Relaxed structures from a DFT study of an O vacancy near the interface of amorphous HfO2 on amorphous SiO2

They can include metastable forms and reference structures, such as a clean host or a free molecule. Learned potentials proposed many of the starting structures, and made any amorphous part.

A periodic cell (Hf40O149Si35, charge +1, net moment 1 μB), relaxed in r2SCAN:
224
Lattice="11 0 0 0 11 0 0 0 24.3671" pbc="T T T"
O 3.905 5.841 -0.001
O 7.004 3.71 0.148
Hf 7.951 7.45 0.095
Si 7.985 2.412 0.221
Hf 3.344 10.801 0.239
O 1.121 3.354 0.597
O 0.916 8.646 0.632
Hf 4.33 7.563 0.909
O 7.03 1.281 0.961
O 9.297 2.865 1.101
Hf 10.553 4.698 1.149
O 6.209 8.173 1.157
O 1.561 0.301 1.31
O 9.034 8.778 1.329
Hf 10.818 10.314 1.262
O 8.655 5.967 1.523
Hf 7.323 10.177 1.457
O 3.554 9.355 1.811
O 9.107 0.21 1.945
O 3.987 0.929 1.882
Hf 2.224 2.163 2.068
O 0.618 5.939 2.291
O 4.186 3.405 2.509
O 3.402 6.755 2.51
Hf 5.663 1.998 2.705
O 5.859 10.836 2.911
O 0.223 1.655 3.005
O 7.388 3.045 2.999
O 0.141 9.152 2.981
Hf 9.263 1.946 3.104
O 9.797 4.205 3.229
Hf 7.849 5.024 3.2
Hf 1.574 7.666 3.198
O 7.548 9.159 3.247
O 1.677 3.635 3.428
Hf 9.302 8.262 3.359
Hf 3.724 10.511 3.477
O 5.916 5.5 3.631
Hf 3.91 5.075 3.667
O 2.563 1.075 3.936
O 8.185 0.613 4.329
Hf 0.364 5.043 4.341
O 8.301 6.682 4.356
O 10.877 7.138 4.409
O 2.708 8.841 4.42
O 5.348 1.721 4.633
O 2.144 6.06 4.647
Hf 6.681 10.098 4.811
Hf 1.105 2.037 4.97
O 9.962 2.373 5.193
O 4.686 10.199 5.193
O 9.223 9.107 5.269
O 3.848 3.915 5.354
O 6.117 8.176 5.381
O 7.598 4.447 5.457
O 0.251 0.205 5.624
O 4.432 6.321 5.569
Hf 6.497 6.225 5.703
O 1.23 3.914 5.848
O 10.143 5.341 6.046
Hf 4.088 8.388 6.05
Hf 9.172 0.389 6.058
Hf 9.777 7.35 6.21
Hf 4.411 2.2 6.318
O 2.39 1.638 6.622
Hf 9.047 3.659 6.564
Hf 2.716 5.174 6.601
O 7.277 10.672 6.67
O 8.011 6.843 7.102
O 0.43 8.062 7.14
O 8.348 1.86 7.167
Hf 0.8 10.111 7.15
O 2.729 9.666 7.368
O 4.846 0.559 7.523
O 3.191 7.024 7.507
O 5.88 2.873 7.575
O 9.798 10.306 7.723
O 5.074 8.775 7.792
O 10.981 3.07 8.038
O 3.374 3.688 7.953
O 5.815 5.737 7.98
O 1.222 5.569 8.082
Hf 6.736 0.981 8.196
Hf 1.8 2.251 8.501
O 8.768 4.284 8.485
O 0.862 0.456 8.646
Hf 1.656 7.472 8.81
Hf 3.99 10.332 8.912
Hf 7.771 6.055 8.976
Hf 4.83 7.282 9.095
Hf 5.089 3.974 9.226
Hf 10.779 4.64 9.259
O 9.72 6.502 9.364
O 3.275 1.236 9.523
O 8.39 1.06 9.642
O 0.424 8.958 9.64
O 6.039 10.4 9.564
O 3.275 8.474 9.714
Hf 10.109 10.796 9.701
O 3.786 5.763 9.911
O 6.727 7.551 9.884
O 5.932 2.175 10.029
O 6.842 4.611 10.163
O 1.347 3.545 10.3
Hf 7.95 2.878 10.548
O 1.066 6.351 10.551
O 9.027 9.259 10.604
O 9.802 3.679 10.901
Hf 7.069 9.378 10.911
O 3.962 3.62 10.98
Hf 10.429 7.696 10.983
O 10.823 0.907 11.124
O 3.865 10.581 11.316
Hf 4.141 1.679 11.402
Hf 2.536 5.034 11.401
O 5.081 8.281 11.805
Hf 0.234 2.607 11.947
O 9.048 6.642 12.044
O 7.165 10.823 12.187
O 2.354 1.886 12.409
O 7.795 2.366 12.389
Si 4.019 9.456 12.415
O 0.24 8.162 12.681
O 5.354 1.559 12.929
O 0.995 4.354 12.958
O 3.363 5.746 13.026
O 7.301 8.193 13.021
Si 6.913 1.165 13.061
O 2.784 8.767 13.174
Si 5.739 8.219 13.386
Si 8.428 7.048 13.459
O 5.098 9.681 13.687
O 0.315 1.947 13.841
Si 1.851 1.49 13.945
O 5.316 6.984 14.241
Si 0.013 7.73 14.216
O 1.969 10.925 14.181
O 9.682 4.157 14.297
O 7.731 5.842 14.26
Si 0.264 4.633 14.429
Si 4.209 5.789 14.377
O 9.412 7.831 14.477
O 7.402 0.975 14.583
O 4.978 4.39 14.631
O 0.435 6.228 14.559
Si 2.247 9.415 14.593
O 2.818 2.23 14.987
O 0.9 8.718 15.124
Si 8.437 4.715 15.203
Si 8.099 10.8 15.465
O 3.365 9.33 15.742
O 7.239 3.767 15.771
O 0.801 4.064 15.848
O 3.449 6.207 15.752
Si 5.628 3.831 16.021
O 9.341 0.403 16.298
O 5.001 2.38 16.407
Si 3.413 2.041 16.487
O 9.205 5.352 16.47
O 7 10.257 16.525
O 3.034 0.579 17.034
O 0.468 1.688 16.976
Si 1.014 3.207 17.205
O 5.131 4.844 17.207
Si 4.198 6.187 17.201
Si 3.404 10.023 17.207
O 2.62 3.112 17.424
O 5.248 7.398 17.491
Si 10.181 0.904 17.559
O 4.822 10.048 17.91
Si 8.946 5.765 18.002
Si 6.395 10.202 18.007
O 7.555 6.512 18.069
O 2.425 9.128 18.127
O 3.074 6.449 18.333
O 9.351 1.976 18.452
O 10.162 6.697 18.485
O 0.28 3.739 18.568
O 10.541 10.674 18.551
Si 6.393 7.41 18.652
O 6.951 8.915 18.816
O 6.735 0.484 18.912
O 8.795 4.476 18.949
Si 2.647 7.841 19.091
Si 9.847 3.301 19.237
O 1.275 7.508 19.806
Si 10.706 7.273 19.883
O 5.878 6.859 20.088
Si 10.139 10.284 20.075
O 3.725 8.299 20.217
O 10.006 8.689 20.212
Si 7.279 0.552 20.425
O 8.753 10.936 20.532
O 7.301 2.117 20.8
O 9.78 3.026 20.847
O 10.414 6.219 21.089
Si 4.765 7.45 21.121
O 0.248 10.892 21.089
O 6.365 10.747 21.483
Si 8.39 2.899 21.69
O 3.907 6.252 21.783
O 7.778 4.343 22.081
O 5.5 8.399 22.225
Si 0.527 0.298 22.614
Si 10.582 6.659 22.642
O 0.958 7.581 22.618
O 0.995 1.86 22.666
O 5.167 4.183 22.722
O 2.534 4.128 22.795
Si 6.123 9.809 22.763
Si 3.845 5.107 22.932
O 1.821 10.275 23.043
O 8.533 2.068 23.097
O 9.323 7.533 23.089
Si 6.641 4.625 23.207
Si 1.911 2.852 23.571
O 6.697 6.158 23.64
Si 1.657 8.643 23.575
O 10.688 5.434 23.71
O 7.407 9.511 23.744
O 10.454 10.888 23.723
O 3.246 8.52 23.838
O 5.109 10.569 23.781
O 3.033 1.904 24.257

A periodic cell (Hf40O149Si35, charge +2), relaxed in r2SCAN:
224
Lattice="11 0 0 0 11 0 0 0 24.3671" pbc="T T T"
O 7.041 3.709 0.03
Hf 8.066 7.385 0.061
Si 7.988 2.385 0.152
Hf 3.354 10.778 0.197
O 0.844 8.728 0.511
O 1.215 3.287 0.55
O 7.023 1.273 0.9
Hf 4.354 7.594 0.879
O 9.315 2.818 1.025
Hf 10.615 4.637 1.093
O 6.264 8.051 1.137
O 1.644 0.28 1.227
O 9.063 8.735 1.322
Hf 10.839 10.385 1.306
O 8.735 5.861 1.428
Hf 7.282 10.106 1.416
O 4.006 0.894 1.843
O 3.485 9.295 1.826
O 9.041 0.157 1.92
Hf 2.251 2.111 2.039
O 0.671 5.874 2.242
O 4.182 3.377 2.5
O 3.462 6.711 2.462
Hf 5.672 1.959 2.671
O 0.193 1.448 2.893
O 7.393 3.023 2.933
O 0.211 9.13 2.938
O 5.856 10.796 2.886
Hf 9.258 1.889 3.052
Hf 7.916 4.979 3.131
O 9.831 4.137 3.172
Hf 1.641 7.632 3.177
O 7.556 9.131 3.225
Hf 9.346 8.276 3.329
O 1.573 3.486 3.398
Hf 3.742 10.46 3.467
O 5.989 5.496 3.592
Hf 4.006 5.077 3.652
O 2.566 1.013 3.893
O 8.19 0.593 4.31
Hf 0.397 4.987 4.288
O 8.356 6.66 4.275
O 10.934 7.11 4.354
O 2.75 8.77 4.428
O 5.374 1.687 4.607
O 2.197 5.981 4.578
Hf 6.698 10.082 4.789
Hf 1.125 1.976 4.942
O 10.003 2.324 5.132
O 9.271 9.094 5.236
O 4.706 10.16 5.18
O 3.878 3.877 5.319
O 7.647 4.412 5.411
O 6.17 8.162 5.39
O 4.497 6.278 5.54
O 0.287 0.157 5.618
Hf 6.56 6.215 5.616
O 1.256 3.864 5.819
Hf 9.202 0.349 6.028
O 10.184 5.302 5.97
Hf 9.828 7.312 6.133
Hf 4.13 8.348 6.075
Hf 4.459 2.175 6.303
Hf 9.092 3.612 6.517
O 2.425 1.608 6.586
Hf 2.734 5.13 6.564
O 7.312 10.63 6.652
O 8.085 6.774 7.032
O 8.38 1.826 7.13
O 0.408 8.033 7.168
Hf 0.84 10.083 7.155
O 2.772 9.654 7.32
O 3.147 6.989 7.421
O 4.894 0.522 7.492
O 5.903 2.839 7.595
O 9.825 10.299 7.71
O 5.089 8.702 7.839
O 3.391 3.677 7.93
O 5.792 5.717 8.049
O 0.009 3.016 8.052
O 1.195 5.511 8.072
Hf 6.774 0.897 8.202
O 8.849 4.276 8.424
Hf 1.831 2.214 8.453
O 0.896 0.417 8.658
Hf 1.697 7.404 8.775
Hf 7.737 5.973 8.879
Hf 4.063 10.306 8.901
Hf 5.098 3.953 9.202
Hf 10.79 4.592 9.278
Hf 4.912 7.323 9.268
O 3.335 1.256 9.463
O 8.434 1.124 9.623
O 6.099 10.388 9.589
O 9.593 6.369 9.703
O 3.213 8.462 9.662
O 0.461 8.906 9.667
Hf 10.066 10.84 9.668
O 6.934 7.546 9.758
O 3.766 5.762 9.899
O 5.953 2.15 10.068
O 6.873 4.566 10.156
O 1.354 3.516 10.313
O 1.067 6.335 10.538
O 9.049 9.264 10.512
Hf 7.946 2.863 10.592
O 9.808 3.626 10.923
Hf 10.415 7.774 10.877
O 3.979 3.587 10.964
O 10.822 0.858 11.145
Hf 7.093 9.184 11.088
O 3.86 10.532 11.171
Hf 4.205 1.623 11.324
Hf 2.539 5.006 11.334
O 5.132 8.205 11.25
Hf 0.264 2.561 11.932
Si 4.123 9.203 12.02
O 7.354 10.8 12.191
O 2.382 1.85 12.326
O 7.805 2.373 12.469
O 7.775 8.008 12.674
O 10.881 7.921 12.754
O 2.823 8.605 12.831
O 5.381 1.446 12.921
Si 6.944 1.107 12.991
O 0.873 4.337 13.008
O 3.236 5.649 13.052
O 5.104 9.635 13.297
Si 1.919 1.403 13.837
O 0.369 1.786 13.811
O 5.058 7.111 14.145
O 2.19 10.83 14.074
Si 7.95 7.746 14.241
Si 2.348 9.274 14.22
O 9.564 4.198 14.298
Si 4.13 5.786 14.35
Si 10.871 7.719 14.338
Si 0.161 4.62 14.454
Si 5.29 8.629 14.527
O 7.379 0.807 14.588
O 5.023 4.46 14.596
O 7.745 6.17 14.603
O 0.205 6.213 14.745
O 2.863 2.183 14.876
O 9.398 8.21 14.866
O 1.099 8.619 14.955
O 6.818 8.701 15.079
Si 8.424 4.85 15.258
O 3.734 9.129 15.335
O 7.254 3.808 15.739
Si 8.152 0.331 15.826
O 0.758 3.943 15.819
O 3.396 6.12 15.779
Si 5.645 3.837 15.961
O 9.695 0.43 16.06
Si 3.496 1.977 16.339
O 5.081 2.334 16.263
O 9.278 5.267 16.555
O 3.197 0.432 16.769
Si 3.644 9.911 16.885
O 0.699 1.558 17.056
Si 1.11 3.139 17.174
O 5.107 4.744 17.212
Si 4.157 6.063 17.218
O 5.196 9.949 17.167
O 7.497 10.922 17.169
O 2.731 3.027 17.322
Si 10.349 0.851 17.535
O 5.211 7.294 17.469
O 2.732 8.984 17.792
Si 8.984 5.744 18.051
O 7.55 6.43 18.057
Si 6.405 10.245 18.155
O 9.424 1.974 18.259
O 3.05 6.348 18.367
O 0.375 3.664 18.539
O 10.15 6.751 18.485
O 10.483 10.601 18.535
Si 6.384 7.338 18.614
O 6.937 8.856 18.725
O 8.887 4.454 19
Si 2.706 7.834 18.972
Si 9.919 3.243 19.179
O 6.063 0.294 19.302
O 1.253 7.801 19.592
Si 10.741 7.341 19.86
O 5.888 6.855 20.071
O 3.776 8.331 20.084
Si 9.967 10.273 20.066
O 8.466 10.82 20.246
O 9.934 8.682 20.266
Si 7.065 0.552 20.561
O 7.293 2.128 20.695
O 9.81 2.87 20.759
O 10.601 6.215 21.017
Si 4.764 7.484 21.075
O 10.955 10.998 21.111
Si 8.414 2.86 21.614
O 3.877 6.305 21.715
O 6.365 10.945 21.861
O 7.857 4.327 21.973
O 5.479 8.482 22.142
Si 0.471 0.357 22.601
O 1.025 1.892 22.582
O 5.228 4.251 22.588
Si 10.722 6.598 22.602
O 1.077 7.546 22.556
O 2.61 4.124 22.758
Si 3.893 5.139 22.862
Si 6.17 9.745 22.907
O 1.773 10.302 22.904
O 8.516 2.021 23.01
Si 6.713 4.644 23.094
O 9.45 7.442 23.058
Si 1.994 2.823 23.504
O 6.798 6.181 23.491
Si 1.643 8.698 23.501
O 10.828 5.352 23.638
O 7.534 9.37 23.7
O 10.464 0.017 23.783
O 3.238 8.617 23.804
O 3.125 1.828 24.104
O 5.29 10.325 24.152
O 3.978 5.896 24.279

A periodic cell (Hf40O149Si35, charge -1, net moment 1 μB), relaxed in r2SCAN:
224
Lattice="11 0 0 0 11 0 0 0 24.3671" pbc="T T T"
O 7.034 3.713 0.111
Hf 8.02 7.401 0.144
Si 7.99 2.395 0.221
Hf 3.384 10.783 0.234
O 1.2 3.309 0.579
O 0.948 8.709 0.76
O 7.008 1.282 0.928
Hf 4.351 7.567 0.898
O 9.303 2.814 1.114
Hf 10.574 4.616 1.167
O 6.242 8.102 1.162
O 1.68 0.303 1.298
O 9.038 8.747 1.373
O 8.691 5.896 1.528
Hf 7.265 10.13 1.451
Hf 10.851 10.478 1.49
O 3.616 9.345 1.81
O 4.021 0.925 1.875
O 8.986 0.169 1.982
Hf 2.278 2.145 2.066
O 0.641 5.866 2.269
O 4.124 3.4 2.528
O 3.414 6.733 2.462
Hf 5.644 1.979 2.728
O 0.105 1.299 2.924
O 5.858 10.828 2.93
O 7.361 3.034 2.991
Hf 9.202 1.889 3.145
O 0.133 9.171 3.064
O 9.786 4.139 3.231
Hf 7.875 5 3.248
Hf 1.554 7.636 3.167
O 7.496 9.114 3.254
O 1.438 3.432 3.392
Hf 9.281 8.271 3.384
Hf 3.731 10.473 3.486
O 5.949 5.515 3.628
Hf 3.978 5.12 3.689
O 2.534 1.026 3.908
Hf 0.36 4.975 4.339
O 8.145 0.582 4.366
O 8.322 6.673 4.364
O 10.875 7.092 4.366
O 2.735 8.776 4.366
O 5.313 1.708 4.637
O 2.151 5.983 4.568
Hf 6.666 10.053 4.843
Hf 1.087 1.935 4.994
O 9.97 2.315 5.163
O 4.675 10.17 5.2
O 3.837 3.878 5.303
O 9.192 9.094 5.283
O 6.104 8.138 5.429
O 7.624 4.431 5.459
O 4.431 6.276 5.561
O 0.244 0.14 5.734
O 1.242 3.854 5.808
Hf 6.495 6.197 5.767
O 10.151 5.294 6.029
Hf 9.16 0.313 6.093
Hf 4.06 8.367 6.102
Hf 9.778 7.298 6.185
Hf 4.402 2.195 6.351
O 2.375 1.623 6.612
Hf 9.071 3.594 6.601
Hf 2.711 5.133 6.583
O 7.251 10.618 6.694
O 8.313 1.82 7.122
O 8.027 6.823 7.072
O 0.404 8.016 7.105
O 2.721 9.716 7.302
Hf 0.764 10.057 7.309
O 3.063 7.02 7.389
O 4.835 0.542 7.519
O 5.878 2.871 7.574
O 9.721 10.285 7.783
O 3.387 3.661 7.912
O 5.03 8.72 7.851
O 10.939 3.047 7.972
O 1.222 5.461 8.034
O 5.823 5.769 7.983
Hf 6.709 0.936 8.235
Hf 1.768 2.215 8.5
O 8.744 4.234 8.504
O 0.79 0.474 8.733
Hf 1.606 7.38 8.775
Hf 3.993 10.304 8.945
Hf 7.76 6.073 8.955
Hf 5.073 3.982 9.217
Hf 10.771 4.61 9.244
O 9.754 6.475 9.281
Hf 4.859 7.341 9.296
O 3.282 1.242 9.476
O 0.379 8.924 9.541
O 8.408 1.157 9.593
O 3.121 8.445 9.597
O 6.013 10.435 9.613
O 6.896 7.614 9.8
Hf 9.956 10.781 9.774
O 3.771 5.729 9.856
O 5.939 2.195 10.016
O 6.808 4.657 10.16
O 1.335 3.467 10.252
Hf 7.941 2.951 10.51
O 1.031 6.241 10.493
O 8.985 9.206 10.665
O 9.829 3.664 10.884
Hf 10.387 7.683 10.925
O 3.952 3.571 10.962
O 10.757 0.83 11.199
O 5.014 8.228 11.196
Hf 6.944 9.309 11.173
O 3.797 10.517 11.223
Hf 4.177 1.599 11.365
Hf 2.53 4.989 11.374
Hf 0.234 2.551 11.91
O 7.5 0.006 11.978
O 9.096 6.577 12.009
Si 4.183 9.247 12.169
O 2.361 1.842 12.345
O 7.792 2.554 12.384
O 0.383 8.045 12.568
O 5.456 1.489 12.847
Si 7.053 1.206 12.943
O 0.997 4.296 12.931
O 7.346 8.206 12.948
O 3.315 5.776 12.956
O 2.988 8.705 13.1
O 5.426 9.698 13.117
Si 8.457 7.108 13.384
O 0.333 1.902 13.817
Si 1.865 1.431 13.87
O 5.256 7.22 13.925
Si 0.118 7.675 14.112
O 2.001 10.867 14.09
Si 4.278 6.005 14.224
O 9.678 4.157 14.284
O 7.768 5.934 14.255
Si 6.147 8.606 14.308
O 7.619 0.891 14.414
Si 0.273 4.587 14.394
O 9.527 7.861 14.358
O 5.028 4.579 14.519
Si 2.385 9.368 14.455
O 0.471 6.171 14.55
O 2.826 2.195 14.905
O 1.069 8.626 15.004
Si 8.458 4.793 15.163
O 3.512 6.358 15.64
O 3.501 9.384 15.629
O 7.233 3.869 15.714
O 0.776 3.978 15.819
Si 5.616 3.96 15.894
Si 7.891 0.899 15.991
O 5.028 2.479 16.239
O 9.358 0.264 16.401
Si 3.467 2.064 16.381
O 9.227 5.387 16.455
O 6.791 10.899 16.637
O 3.179 0.598 16.969
O 0.532 1.595 17.013
O 5.086 4.89 17.129
Si 4.214 6.269 17.097
Si 3.443 10.02 17.117
Si 1.044 3.14 17.17
O 2.656 3.092 17.352
O 5.307 7.421 17.417
Si 10.258 0.805 17.62
Si 8.968 5.744 17.996
O 2.392 9.149 17.991
O 4.78 9.925 17.961
Si 6.31 10.337 18.043
O 7.583 6.492 18.128
O 3.089 6.526 18.24
O 9.432 1.891 18.515
O 0.329 3.689 18.542
O 10.181 6.654 18.526
Si 6.454 7.511 18.554
O 7.079 9.006 18.562
O 10.619 10.61 18.656
O 8.832 4.411 18.892
Si 2.636 7.901 19.006
O 6.436 0.487 19.155
Si 9.901 3.265 19.228
O 1.278 7.575 19.757
Si 10.73 7.252 19.909
O 5.924 7.076 20.029
Si 10.081 10.23 20.144
O 3.685 8.355 20.167
O 9.979 8.633 20.286
Si 7.218 0.573 20.543
O 8.635 10.835 20.458
O 7.375 2.148 20.813
O 9.845 3.051 20.849
O 10.533 6.18 21.116
Si 4.758 7.535 21.06
O 0.082 10.879 21.236
Si 8.462 2.931 21.703
O 3.963 6.269 21.69
O 6.375 10.881 21.727
O 7.846 4.377 22.072
O 5.449 8.474 22.204
Si 0.487 0.315 22.726
O 1.018 1.86 22.664
O 5.219 4.214 22.661
Si 10.639 6.598 22.683
O 0.983 7.559 22.731
O 2.593 4.119 22.752
Si 3.889 5.133 22.859
Si 6.174 9.774 22.867
O 8.587 2.086 23.097
O 9.364 7.45 23.106
O 1.783 10.275 23.081
Si 6.686 4.648 23.183
Si 1.985 2.834 23.542
O 6.725 6.177 23.617
O 10.729 5.348 23.717
Si 1.632 8.667 23.677
O 7.502 9.405 23.732
O 3.241 8.566 23.852
O 10.478 10.984 23.911
O 5.271 10.439 24.049
O 3.126 1.867 24.163
O 3.924 5.88 24.281

A periodic cell (Hf40O149Si35, charge -2), relaxed in r2SCAN:
224
Lattice="11 0 0 0 11 0 0 0 24.3671" pbc="T T T"
O 7.041 3.711 0.114
Hf 8.038 7.392 0.149
Si 8 2.394 0.218
Hf 3.398 10.786 0.233
O 1.222 3.304 0.573
O 0.967 8.707 0.781
O 7.022 1.282 0.935
Hf 4.364 7.575 0.895
O 9.312 2.809 1.117
Hf 10.585 4.605 1.168
O 6.258 8.084 1.177
O 1.707 0.299 1.313
O 9.048 8.738 1.383
O 8.704 5.882 1.528
Hf 7.264 10.123 1.453
Hf 10.865 10.49 1.509
O 3.625 9.344 1.815
O 4.034 0.932 1.875
O 8.988 0.16 1.99
Hf 2.295 2.152 2.065
O 0.65 5.862 2.265
O 4.13 3.402 2.529
O 3.424 6.73 2.453
Hf 5.653 1.978 2.736
O 0.104 1.284 2.92
O 5.86 10.829 2.935
O 7.367 3.035 2.995
Hf 9.201 1.883 3.147
O 0.14 9.178 3.076
O 9.791 4.135 3.234
Hf 1.557 7.639 3.154
Hf 7.883 5 3.254
O 7.498 9.114 3.258
O 1.434 3.426 3.383
Hf 9.287 8.277 3.39
Hf 3.733 10.474 3.485
O 5.956 5.516 3.628
Hf 3.986 5.125 3.693
O 2.54 1.031 3.908
Hf 0.366 4.977 4.332
O 8.143 0.58 4.366
O 8.329 6.677 4.366
O 10.88 7.092 4.357
O 2.736 8.775 4.356
O 5.317 1.712 4.641
O 2.158 5.983 4.56
Hf 6.664 10.05 4.847
Hf 1.09 1.929 4.999
O 9.977 2.303 5.154
O 4.673 10.167 5.199
O 3.833 3.874 5.298
O 9.195 9.096 5.288
O 6.103 8.134 5.422
O 7.628 4.435 5.455
O 4.436 6.269 5.565
O 0.25 0.136 5.746
O 1.242 3.853 5.798
Hf 6.499 6.196 5.778
O 10.153 5.294 6.014
Hf 9.163 0.307 6.093
Hf 4.054 8.363 6.1
Hf 9.777 7.291 6.185
Hf 4.4 2.198 6.358
O 2.374 1.628 6.615
Hf 9.078 3.588 6.598
Hf 2.707 5.125 6.586
O 7.249 10.615 6.694
O 8.306 1.819 7.103
O 8.028 6.827 7.079
O 0.401 8.009 7.101
O 2.719 9.717 7.291
Hf 0.761 10.048 7.327
O 3.046 7.016 7.374
O 4.832 0.543 7.509
O 5.875 2.87 7.583
O 5.025 8.704 7.839
O 9.713 10.285 7.785
O 3.389 3.66 7.912
O 10.935 3.04 7.957
O 1.215 5.45 8.029
O 5.829 5.76 7.988
Hf 6.707 0.937 8.236
Hf 1.766 2.209 8.513
O 8.752 4.254 8.47
O 0.783 0.473 8.741
Hf 1.602 7.369 8.777
Hf 3.999 10.306 8.945
Hf 7.764 6.063 8.966
Hf 5.072 3.977 9.233
Hf 10.758 4.599 9.238
O 9.758 6.474 9.279
Hf 4.857 7.335 9.296
O 3.285 1.244 9.477
O 0.383 8.919 9.527
O 8.411 1.175 9.572
O 3.118 8.441 9.583
O 6.005 10.42 9.579
O 6.889 7.607 9.797
Hf 9.934 10.786 9.779
O 3.771 5.721 9.851
O 5.927 2.185 10.027
O 1.321 3.46 10.244
O 6.819 4.636 10.168
O 1.031 6.234 10.488
Hf 7.908 2.909 10.585
O 8.988 9.2 10.661
O 9.802 3.653 10.872
Hf 10.389 7.684 10.929
O 3.949 3.572 10.978
O 10.745 0.826 11.197
O 5.001 8.219 11.189
Hf 6.936 9.294 11.185
O 3.798 10.514 11.212
Hf 4.174 1.594 11.393
Hf 2.517 4.988 11.39
O 7.465 0.041 11.85
Hf 0.214 2.553 11.909
O 9.083 6.588 11.988
Si 4.188 9.248 12.166
O 2.342 1.836 12.343
O 7.787 2.519 12.452
O 0.393 8.027 12.567
O 5.462 1.464 12.849
O 0.988 4.297 12.913
O 3.284 5.836 12.943
Si 7.065 1.126 12.982
O 7.369 8.233 12.959
O 2.991 8.726 13.099
O 5.451 9.704 13.08
Si 8.462 7.107 13.382
O 0.306 1.915 13.804
Si 1.833 1.426 13.868
O 5.254 7.245 13.905
Si 0.133 7.657 14.116
O 1.933 10.859 14.061
O 9.652 4.207 14.241
O 7.759 5.942 14.234
Si 4.243 6.059 14.223
Si 6.151 8.628 14.323
O 7.645 0.607 14.359
Si 0.248 4.581 14.386
O 9.544 7.838 14.353
O 4.934 4.612 14.525
O 0.503 6.158 14.549
Si 2.371 9.382 14.452
O 2.801 2.172 14.901
O 1.081 8.607 15.007
Si 8.431 4.795 15.169
O 3.485 6.449 15.634
O 3.497 9.436 15.605
O 0.735 3.937 15.792
O 7.139 4.024 15.757
Si 8.086 1.111 15.919
Si 5.542 4.013 15.908
O 4.983 2.526 16.232
O 9.37 0.043 16.442
Si 3.441 2.084 16.384
O 9.224 5.41 16.443
O 6.856 0.186 16.672
O 3.192 0.625 16.995
O 0.501 1.54 17.011
Si 0.982 3.089 17.147
O 4.972 4.911 17.147
Si 4.189 6.329 17.093
Si 3.491 10.057 17.102
O 2.596 3.093 17.339
O 5.335 7.433 17.367
Si 10.231 0.702 17.606
O 4.867 9.925 17.858
Si 8.944 5.703 17.994
O 2.436 9.212 17.998
Si 6.388 10.424 17.952
O 7.575 6.474 18.17
O 3.095 6.604 18.258
O 7.162 9.049 18.406
O 0.279 3.662 18.51
Si 6.489 7.583 18.49
O 9.458 1.771 18.596
O 10.163 6.596 18.556
O 10.655 10.55 18.698
O 8.789 4.339 18.843
Si 2.625 7.969 19.019
O 6.369 0.412 19.235
Si 9.867 3.2 19.199
O 1.247 7.635 19.729
Si 10.716 7.242 19.91
O 5.93 7.228 19.987
O 3.642 8.409 20.218
Si 10.064 10.198 20.158
O 9.939 8.596 20.325
O 8.614 10.79 20.498
Si 7.208 0.552 20.567
O 7.379 2.134 20.815
O 9.838 3.066 20.84
Si 4.765 7.589 21.045
O 10.579 6.167 21.129
O 0.055 10.845 21.272
Si 8.464 2.928 21.691
O 4.015 6.279 21.659
O 6.386 10.929 21.816
O 7.843 4.373 22.07
O 5.449 8.495 22.227
Si 0.482 0.317 22.735
O 1.027 1.859 22.66
O 2.608 4.127 22.742
O 5.223 4.215 22.67
Si 10.668 6.588 22.689
Si 3.903 5.152 22.835
O 1.009 7.553 22.753
Si 6.191 9.778 22.901
O 8.598 2.093 23.097
O 9.389 7.431 23.122
O 1.783 10.281 23.099
Si 6.694 4.646 23.185
Si 2.002 2.836 23.528
O 6.737 6.174 23.623
O 10.755 5.337 23.724
Si 1.643 8.673 23.692
O 7.527 9.387 23.745
O 10.491 0.006 23.942
O 3.255 8.589 23.857
O 3.143 1.862 24.145
O 5.312 10.406 24.13
O 3.921 5.908 24.254
